Relaxed surfaces of Cu3Se2 (Imma)

Miller indices refer to the conventional cell with roughly a = 8.6 Å, b = 8.9 Å, c = 9.2 Å. A slab's termination, or an adsorbate's site, needn't be the most stable one. Unless it was free, the lattice is the bulk crystal's, which may come from another functional.

A (101) slab (24 Cu and 16 Se atoms), relaxed in r2SCAN:
40
Lattice="7.7108 0 0 2.5004 7.2942 0 0 0 26.6654" pbc="T T F"
Se 5.039 0.42 7.981
Cu 5.701 2.525 8.366
Cu 5.417 6.997 8.539
Se 0.761 0.441 8.686
Se 1.967 3.946 8.674
Se 5.965 4.688 8.826
Cu 3.504 2.086 9.23
Cu 9.063 6.274 9.214
Cu 3.71 5.382 9.577
Cu 1.352 2.14 10.317
Cu 7.848 4.318 10.281
Cu 5.382 1.002 10.609
Cu 5.057 3.588 10.837
Cu 0.106 0.082 11.113
Se 3.334 2.016 11.746
Se 7.17 2.454 11.74
Se 8.251 6.142 11.744
Se 4.342 5.805 12.013
Cu 6.259 7.112 12.565
Cu 3.732 3.827 13.271
Cu 2.312 5.998 13.395
Cu 7.496 2.713 14.101
Se 1.702 4.02 14.652
Se 4.085 0.077 14.925
Se 0.209 0.515 14.919
Se 5.504 3.683 14.921
Cu 3.438 2.449 15.553
Cu 8.698 6.238 15.828
Cu 5.873 1.529 16.056
Cu 2.191 0.392 16.348
Cu 5.907 5.507 16.384
Cu 2.334 4.444 17.089
Cu 7.751 0.446 17.436
Cu 4.692 3.551 17.452
Se 7.79 5.138 17.84
Se 2.783 2.091 17.979
Se 4.077 5.88 17.992
Cu 8.338 2.829 18.126
Cu 5.554 0.006 18.299
Se 6.215 2.111 18.684

A (101) slab (24 Cu and 16 Se atoms), relaxed in r2SCAN with the first 15 atoms held:
40
Lattice="7.7108 0 0 2.5004 7.2942 0 0 0 25.8993" pbc="T T F"
Se 3.377 2.655 10.939
Se 8.712 5.981 10.939
Se 4.905 6.258 10.978
Se 7.263 2.434 11.264
Cu 1.444 3.786 11.801
Cu 6.693 0.434 12.567
Cu 5.186 2.543 12.567
Cu 5.224 6.486 13.333
Se 4.617 0.544 13.869
Se 0.791 0.323 14.194
Se 1.764 4.014 14.155
Se 5.667 4.291 14.194
Cu 3.782 2.702 14.785
Cu 8.888 6.349 14.785
Cu 3.669 5.375 15.131
Se 2.5 4.54 7.528
Se 4.648 0.566 7.853
Se 0.868 0.878 7.932
Cu 8.377 3.23 7.899
Se 6.218 4.183 7.932
Cu 4.098 2.931 8.431
Cu 9.207 6.574 8.431
Cu 6.483 1.877 8.749
Cu 2.796 0.836 9.431
Cu 6.803 6.021 9.431
Cu 2.987 4.888 9.927
Cu 0.381 0.273 10.304
Cu 5.488 3.919 10.304
Cu 1.317 2.16 15.671
Cu 7.576 4.193 15.671
Cu 5.381 1.09 16.233
Cu 0.08 0.151 16.54
Cu 5.275 3.673 16.54
Se 3.183 2.038 17.213
Se 8.066 5.997 17.213
Se 7.197 2.387 17.341
Se 4.413 5.906 17.754
Cu 6.278 7.238 17.849
Cu 3.674 3.868 18.391
Cu 2.246 5.869 18.391

A (112) slab (36 Cu and 24 Se atoms), relaxed in r2SCAN with the first 24 atoms held:
60
Lattice="7.7108 0 0 0.4172 12.4137 0 0 0 25.1967" pbc="T T F"
Se 5.772 0.182 10.75
Se 2.509 6.404 10.661
Se 6.317 6.662 10.767
Se 1.869 0.44 10.856
Cu 4.191 11.187 11.012
Cu 6.798 4.332 11.29
Cu 3.096 8.737 11.295
Cu 3.887 1.256 12.062
Cu 8.105 11.867 12.066
Se 4.722 3.581 12.36
Se 0.982 9.534 12.445
Cu 2.829 5.019 12.579
Cu 6.76 8.123 12.618
Se 0.896 3.608 12.752
Se 4.867 9.561 12.837
Cu 1.483 1.275 13.13
Cu 5.702 11.886 13.135
Cu 6.492 4.405 13.902
Cu 2.791 8.81 13.906
Cu 5.398 1.955 14.185
Se 7.302 0.288 14.341
Se 3.399 0.546 14.447
Se 3.272 6.48 14.43
Se 7.079 6.738 14.536
Se 1.621 5.846 6.849
Cu 7.106 5.928 7.146
Se 4.979 6.672 7.135
Cu 1.023 7.833 7.801
Se 3.744 2.804 8.326
Cu 5.332 4.604 8.303
Se 8.031 9.963 8.375
Cu 6.37 8.168 8.508
Cu 2.817 4.931 8.73
Se 7.378 3.389 9.148
Se 3.903 9.62 9.086
Cu 0.475 5.729 9.381
Cu 4.348 7.175 9.417
Cu 6.026 10.563 9.421
Cu 1.792 2.425 9.506
Cu 5.284 2.543 10.149
Cu 1.753 10.545 10.214
Cu 0.577 8.169 10.384
Cu 1.301 4.973 14.813
Cu 0.125 2.597 14.983
Cu 4.304 10.599 15.048
Cu 7.796 10.717 15.69
Cu 3.563 2.579 15.776
Cu 5.241 5.967 15.779
Cu 1.403 7.413 15.815
Se 2.21 9.753 16.049
Se 5.686 3.522 16.11
Cu 6.771 8.211 16.467
Cu 3.218 4.974 16.689
Se 1.557 3.179 16.822
Cu 4.257 8.538 16.893
Se 5.845 10.338 16.871
Cu 0.854 5.309 17.396
Se 4.61 6.47 18.062
Cu 2.483 7.214 18.051
Se 0.257 7.296 18.347

A (211) slab (36 Cu and 24 Se atoms), relaxed in r2SCAN:
60
Lattice="7.7108 0 0 0.2076 12.801 0 0 0 23.3582" pbc="T T F"
Se 3.238 4.582 7.044
Se 7.089 4.682 7.019
Se 3.508 11.463 7.136
Se 7.272 11.156 7.243
Cu 1.303 3.251 7.386
Cu 5.541 12.686 7.713
Cu 3.237 6.67 8.048
Cu 3.093 0.777 8.11
Cu 6.848 2.572 8.094
Cu 7.142 8.997 8.122
Cu 1.493 11.773 8.429
Cu 5.116 4.351 8.494
Cu 5.149 10.443 8.554
Cu 1.247 5.316 8.666
Cu 6.707 6.445 8.694
Se 4.927 8.075 8.79
Se 1.219 7.726 8.937
Se 1.007 1.378 8.966
Se 4.998 1.749 9.203
Cu 2.966 3.113 9.172
Cu 3.945 9.471 10.663
Se 1.936 10.935 10.716
Se 5.865 4.93 10.773
Cu 0.224 6.316 10.891
Se 5.848 11.123 10.858
Se 2.017 4.545 10.952
Cu 5.537 7.329 11.142
Cu 1.542 2.163 11.23
Cu 1.597 8.534 11.201
Cu 5.256 0.631 11.306
Cu 7.627 3.965 12.128
Cu 3.913 5.497 12.052
Cu 7.78 10.395 12.157
Cu 3.84 11.601 12.217
Se 7.152 1.583 12.407
Se 3.528 7.806 12.501
Cu 1.442 12.613 12.467
Se 3.304 1.199 12.585
Se 7.441 7.994 12.642
Cu 5.432 9.458 12.695
Cu 6.203 3.016 14.186
Se 4.171 4.379 14.156
Se 0.451 4.751 14.393
Se 0.447 11.204 14.421
Se 4.45 10.854 14.568
Cu 0.212 0.813 14.692
Cu 2.67 12.485 14.664
Cu 4.228 8.487 14.804
Cu 4.054 1.778 14.865
Cu 0.173 7.157 14.93
Cu 6.076 5.351 15.248
Cu 2.235 9.933 15.236
Cu 2.321 3.557 15.264
Cu 6.14 12.259 15.31
Cu 3.836 6.243 15.645
Cu 0.155 2.878 15.972
Se 2.105 7.773 16.115
Se 5.868 7.466 16.222
Se 2.08 1.447 16.339
Se 5.932 1.547 16.314
